Relaxed surfaces of Ir (Fm-3m)

Miller indices refer to the conventional cell with roughly a = 11.5 Å. A slab's termination, or an adsorbate's site, needn't be the most stable one. Unless it was free, the lattice is the bulk crystal's, which may come from another functional.

A (511) slab (Ir130), relaxed in r2SCAN:
130
Lattice="8.1182 0 0 -4.0591 21.0917 0 0 0 24.683" pbc="T T F"
Ir 0 2.092 7.348
Ir 2.709 2.124 7.333
Ir 5.408 2.123 7.334
Ir -1.358 9.1 7.373
Ir 1.358 9.101 7.373
Ir 4.059 9.113 7.363
Ir 0 16.097 7.377
Ir -2.7 16.152 7.368
Ir 2.699 16.152 7.368
Ir 0 4.687 8.005
Ir -1.351 11.683 8.041
Ir 1.351 11.683 8.041
Ir 4.059 11.674 8.026
Ir -2.726 18.716 8.026
Ir 2.725 18.715 8.026
Ir 2.774 4.753 8.122
Ir 5.344 4.753 8.122
Ir -1.366 14.265 8.538
Ir 1.365 14.265 8.538
Ir 1.356 0.233 8.578
Ir 6.763 0.233 8.577
Ir 4.059 0.319 8.642
Ir 0 7.242 8.558
Ir 2.711 7.238 8.594
Ir 5.407 7.238 8.593
Ir 4.059 14.265 8.61
Ir 1.362 2.93 9.432
Ir 6.755 2.93 9.432
Ir 4.059 2.95 9.445
Ir -1.322 16.997 9.404
Ir 1.322 16.996 9.404
Ir 0 9.91 9.473
Ir 2.72 9.924 9.466
Ir 5.398 9.924 9.466
Ir 4.059 16.943 9.454
Ir 1.362 5.495 10.135
Ir 6.755 5.495 10.134
Ir 0 12.534 10.129
Ir -1.32 19.562 10.062
Ir 1.32 19.563 10.062
Ir 4.059 19.567 10.123
Ir 2.726 12.536 10.158
Ir 5.392 12.536 10.158
Ir 2.702 1.036 10.838
Ir 5.416 1.037 10.837
Ir 4.059 7.981 10.806
Ir -2.722 15.059 10.84
Ir 0 15.096 10.805
Ir 2.722 15.059 10.84
Ir 0 1.037 10.863
Ir -1.372 8.041 10.859
Ir 1.371 8.041 10.859
Ir 2.718 3.674 11.632
Ir 5.4 3.674 11.632
Ir -2.717 17.73 11.628
Ir 0.001 17.728 11.599
Ir 2.718 17.73 11.628
Ir 0 3.657 11.653
Ir -1.37 10.695 11.664
Ir 1.371 10.695 11.664
Ir 4.059 10.739 11.67
Ir 2.717 6.233 12.323
Ir 5.402 6.233 12.324
Ir -1.349 13.28 12.342
Ir 1.349 13.28 12.341
Ir 0 20.319 12.317
Ir 0 6.241 12.366
Ir -2.717 20.327 12.36
Ir 2.716 20.327 12.359
Ir 4.059 1.811 13.03
Ir 4.059 15.821 13.013
Ir -1.371 15.865 13.019
Ir 1.37 15.865 13.019
Ir 1.341 1.794 13.051
Ir 6.777 1.794 13.051
Ir -0.001 8.832 13.084
Ir 2.717 8.83 13.055
Ir 5.4 8.83 13.055
Ir 1.357 4.432 13.845
Ir 4.059 4.431 13.82
Ir 6.761 4.432 13.846
Ir 2.722 11.501 13.843
Ir 5.396 11.501 13.843
Ir -1.371 18.519 13.824
Ir 1.372 18.519 13.824
Ir 0 11.464 13.878
Ir 4.059 18.579 13.877
Ir 2.727 14.024 14.525
Ir 5.392 14.024 14.525
Ir -1.362 21.065 14.548
Ir 1.363 21.065 14.549
Ir -1.32 6.997 14.621
Ir 1.32 6.998 14.621
Ir 4.06 6.993 14.56
Ir 0 14.026 14.554
Ir 0 2.518 15.238
Ir 4.059 9.617 15.229
Ir -2.72 16.636 15.217
Ir 0 16.65 15.21
Ir 2.721 16.636 15.217
Ir 2.697 2.538 15.251
Ir 5.423 2.538 15.251
Ir -1.322 9.564 15.279
Ir 1.322 9.563 15.279
Ir 0 5.15 16.041
Ir 2.703 5.235 16.105
Ir 5.415 5.235 16.106
Ir -1.365 12.295 16.145
Ir 1.366 12.295 16.145
Ir 4.059 12.295 16.073
Ir -2.711 19.322 16.089
Ir 0 19.318 16.125
Ir 2.711 19.322 16.09
Ir 1.285 0.715 16.561
Ir 6.833 0.715 16.561
Ir -1.351 14.877 16.642
Ir 1.351 14.877 16.642
Ir 4.059 0.782 16.678
Ir 2.726 7.844 16.657
Ir 5.393 7.845 16.657
Ir 4.059 14.886 16.657
Ir 1.35 3.344 17.35
Ir 6.769 3.345 17.349
Ir 4.059 3.376 17.335
Ir 2.7 10.408 17.315
Ir 5.419 10.408 17.315
Ir 0 10.463 17.306
Ir 4.059 17.447 17.32
Ir -1.358 17.459 17.31
Ir 1.358 17.46 17.31

A (511) slab (Ir130), relaxed in r2SCAN:
130
Lattice="8.1182 0 0 -4.0591 21.0917 0 0 0 25.3743" pbc="T T F"
Ir 0.01 4.688 7.303
Ir 2.748 4.732 7.405
Ir 5.36 4.735 7.403
Ir -2.688 18.725 7.397
Ir 1.357 0.212 8.04
Ir 6.749 0.295 8.045
Ir 0.005 7.263 7.993
Ir -1.344 14.32 8.037
Ir 1.359 14.312 8.044
Ir 4.048 14.333 8.042
Ir 4.079 0.296 8.057
Ir 2.776 7.196 8.06
Ir 5.336 7.201 8.063
Ir 1.358 2.832 8.601
Ir 4.06 2.907 8.576
Ir 6.761 2.866 8.604
Ir -1.335 16.915 8.648
Ir 4.05 16.925 8.65
Ir 2.72 9.834 8.684
Ir 5.397 9.845 8.682
Ir -0.002 9.854 8.708
Ir 1.356 16.901 8.733
Ir 0.004 12.485 9.284
Ir 5.374 12.511 9.326
Ir -1.294 19.538 9.336
Ir 1.353 19.52 9.306
Ir 4 19.528 9.327
Ir 1.37 5.482 9.403
Ir 6.747 5.482 9.39
Ir 2.743 12.512 9.366
Ir 5.414 1.08 10.144
Ir -1.363 8.082 10.117
Ir 1.361 8.08 10.119
Ir 4.059 8.059 10.143
Ir -2.729 15.123 10.139
Ir 0 15.118 10.119
Ir 2.734 15.103 10.137
Ir 0 1.061 10.172
Ir 2.714 1.078 10.151
Ir 2.72 3.661 10.816
Ir 5.398 3.674 10.828
Ir -1.375 10.708 10.8
Ir 1.374 10.699 10.791
Ir 4.055 10.703 10.777
Ir -2.709 17.732 10.829
Ir -0.008 17.733 10.835
Ir 2.717 17.738 10.826
Ir 0.001 3.639 10.855
Ir -1.403 13.269 11.527
Ir -0.003 6.239 11.589
Ir 2.715 6.243 11.556
Ir 5.401 6.243 11.551
Ir 1.392 13.264 11.585
Ir -2.73 20.316 11.636
Ir 0.006 20.315 11.609
Ir 2.728 20.318 11.641
Ir 4.069 1.821 12.346
Ir 2.71 8.863 12.349
Ir 5.407 8.865 12.347
Ir -1.369 15.869 12.321
Ir 1.371 15.87 12.317
Ir 4.054 15.87 12.324
Ir 1.335 1.806 12.359
Ir 6.791 1.793 12.373
Ir 0 8.851 12.366
Ir 1.349 4.417 13.025
Ir 4.06 4.429 13.008
Ir 6.77 4.415 13.027
Ir -0.01 11.459 13.028
Ir 2.724 11.474 13.015
Ir 5.387 11.487 13.001
Ir 4.064 18.502 13.05
Ir -1.371 18.502 13.057
Ir 1.369 18.503 13.053
Ir 2.73 14.056 13.738
Ir 5.391 14.053 13.734
Ir 2.667 0.016 13.79
Ir 5.462 0.011 13.848
Ir -1.342 7.037 13.824
Ir 1.345 7.037 13.819
Ir 4.062 7.041 13.786
Ir -0.006 14.056 13.766
Ir -1.339 9.606 14.546
Ir 4.058 9.641 14.519
Ir -2.717 16.634 14.548
Ir 0.008 16.639 14.539
Ir 2.709 16.64 14.545
Ir 0.004 2.577 14.598
Ir 2.686 2.581 14.584
Ir 5.434 2.572 14.574
Ir 1.339 9.618 14.559
Ir 0 5.221 15.231
Ir -1.355 12.2 15.231
Ir 1.345 12.202 15.223
Ir 4.059 12.219 15.202
Ir 2.729 19.249 15.236
Ir -2.734 19.269 15.237
Ir 2.698 5.2 15.255
Ir 5.423 5.198 15.258
Ir 0 19.254 15.255
Ir 1.316 0.768 16.008
Ir 6.803 0.769 16.048
Ir 2.689 7.798 15.971
Ir 5.43 7.798 15.984
Ir 1.294 14.834 16.038
Ir 4.118 14.844 16.047
Ir 4.055 0.795 16.091
Ir -1.353 14.852 16.068
Ir -1.356 17.47 16.642
Ir 1.339 3.446 16.69
Ir 4.061 3.426 16.666
Ir 6.78 3.435 16.692
Ir 4.068 17.447 16.725
Ir 1.335 17.456 16.726
Ir 0 10.373 16.798
Ir 2.702 10.448 16.773
Ir 5.416 10.414 16.771
Ir 1.283 6.084 17.315
Ir 6.841 6.079 17.311
Ir -0.02 12.984 17.318
Ir 5.428 12.984 17.329
Ir 2.702 13.068 17.335
Ir 4.07 20.038 17.332
Ir -1.359 20.06 17.331
Ir 1.344 20.051 17.337
Ir 4.055 6.017 17.381
Ir -1.3 8.545 17.971
Ir 1.311 8.548 17.97
Ir 2.688 15.647 17.978
Ir 4.049 8.592 18.072

A (100) slab (Ir52), relaxed in r2SCAN:
52
Lattice="8.1182 0 0 0 8.1182 0 0 0 23.9415" pbc="T T F"
Ir 0 0 7.274
Ir 2.722 0 7.254
Ir 5.396 0 7.254
Ir 0 2.722 7.254
Ir 2.777 2.777 7.335
Ir 5.341 2.777 7.335
Ir 2.777 5.341 7.335
Ir 5.341 5.341 7.335
Ir 0 5.396 7.254
Ir 1.364 1.364 9.076
Ir 4.059 1.376 9.086
Ir 6.754 1.364 9.076
Ir 1.376 4.059 9.086
Ir 6.742 4.059 9.086
Ir 4.059 6.742 9.086
Ir 1.364 6.754 9.076
Ir 6.754 6.754 9.076
Ir 0 0 11.036
Ir 2.713 0 11.019
Ir 5.406 0 11.019
Ir 0 2.713 11.019
Ir 2.716 2.716 10.991
Ir 5.402 2.716 10.991
Ir 0 5.406 11.019
Ir 2.716 5.402 10.991
Ir 5.402 5.402 10.991
Ir 4.059 1.347 12.923
Ir 1.347 4.059 12.923
Ir 4.059 4.059 12.906
Ir 6.772 4.059 12.923
Ir 4.059 6.772 12.923
Ir 1.343 1.343 12.951
Ir 6.776 1.343 12.951
Ir 1.343 6.776 12.951
Ir 6.776 6.776 12.951
Ir 2.683 0 14.855
Ir 5.436 0 14.855
Ir 0 2.683 14.855
Ir 2.695 2.695 14.865
Ir 5.424 2.695 14.865
Ir 0 5.436 14.855
Ir 2.695 5.424 14.865
Ir 5.424 5.424 14.865
Ir 1.282 1.282 16.606
Ir 6.836 1.282 16.606
Ir 1.282 6.836 16.606
Ir 6.836 6.836 16.606
Ir 4.059 1.337 16.688
Ir 1.337 4.059 16.688
Ir 4.059 4.059 16.668
Ir 6.781 4.059 16.688
Ir 4.059 6.781 16.688

A (210) slab (Ir104), relaxed in r2SCAN with the first 44 atoms held:
104
Lattice="11.4809 0 0 -5.7404 12.836 0 0 0 26.2519" pbc="T T F"
Ir 1.887 1.688 11.403
Ir 5.74 1.736 11.427
Ir 9.593 1.688 11.403
Ir 0 6.002 11.39
Ir 3.853 5.978 11.438
Ir 7.628 5.978 11.438
Ir -1.919 10.261 11.417
Ir 1.919 10.261 11.417
Ir 5.74 10.304 11.403
Ir -3.853 11.992 12.247
Ir 3.853 11.992 12.247
Ir 0 3.399 12.258
Ir 3.853 3.446 12.282
Ir 7.628 3.446 12.282
Ir -1.919 7.71 12.268
Ir 1.919 7.71 12.268
Ir 5.74 7.667 12.282
Ir 0 11.968 12.294
Ir 0 0.844 13.091
Ir 3.821 0.858 13.134
Ir 7.66 0.858 13.134
Ir -1.941 5.134 13.126
Ir 1.941 5.134 13.126
Ir -3.821 9.41 13.118
Ir 3.821 9.41 13.118
Ir 0 9.425 13.161
Ir 1.919 2.559 13.984
Ir 5.74 2.602 13.97
Ir 9.561 2.559 13.984
Ir 3.853 6.823 13.97
Ir 7.628 6.823 13.97
Ir 0 6.87 13.994
Ir -1.887 11.113 14.005
Ir 1.887 11.113 14.005
Ir 5.74 11.137 13.958
Ir 1.919 0.008 14.835
Ir 9.561 0.008 14.835
Ir 3.853 4.29 14.814
Ir 7.628 4.29 14.814
Ir 5.74 8.533 14.825
Ir -1.887 8.581 14.849
Ir 1.887 8.581 14.849
Ir 0 12.801 14.849
Ir 0 4.267 14.862
Ir 0 1.668 7.362
Ir 1.902 3.354 8.133
Ir 9.579 3.354 8.133
Ir 5.74 12.04 8.303
Ir 3.78 5.048 8.94
Ir 7.701 5.048 8.94
Ir 0 5.075 8.944
Ir 1.879 0.814 8.97
Ir 9.602 0.814 8.97
Ir -1.951 9.392 9.011
Ir 1.951 9.392 9.011
Ir 5.74 9.436 8.966
Ir -3.824 11.132 9.636
Ir 3.824 11.132 9.636
Ir 0 2.511 9.745
Ir -1.91 6.835 9.723
Ir 1.91 6.835 9.723
Ir 3.798 2.549 9.752
Ir 7.683 2.549 9.752
Ir 5.74 6.798 9.763
Ir 0 11.071 9.802
Ir 0 8.516 10.428
Ir 5.74 4.261 10.525
Ir 3.852 8.529 10.543
Ir 7.629 8.529 10.543
Ir -1.896 12.826 10.505
Ir 1.896 12.826 10.505
Ir 1.92 4.29 10.561
Ir 9.561 4.29 10.561
Ir 3.854 1.698 15.658
Ir 7.627 1.698 15.658
Ir -1.93 5.982 15.684
Ir 1.93 5.982 15.684
Ir 5.74 6.01 15.711
Ir -3.836 10.268 15.702
Ir 3.836 10.268 15.702
Ir 0 1.744 15.779
Ir 5.74 3.509 16.539
Ir 3.804 7.711 16.501
Ir 7.677 7.711 16.501
Ir 0 7.758 16.507
Ir 5.74 12.067 16.468
Ir -1.925 11.954 16.621
Ir 1.925 11.954 16.621
Ir 1.847 3.436 16.651
Ir 9.634 3.436 16.651
Ir 1.963 0.895 17.268
Ir 9.518 0.895 17.268
Ir 0 5.188 17.31
Ir -1.879 9.453 17.282
Ir 1.879 9.453 17.282
Ir 5.74 0.86 17.383
Ir 3.747 5.157 17.362
Ir 7.734 5.157 17.362
Ir 0 11.079 17.949
Ir 3.836 2.615 18.065
Ir 7.645 2.615 18.065
Ir -1.902 6.92 18.117
Ir 1.902 6.92 18.117
Ir 0 8.595 18.886
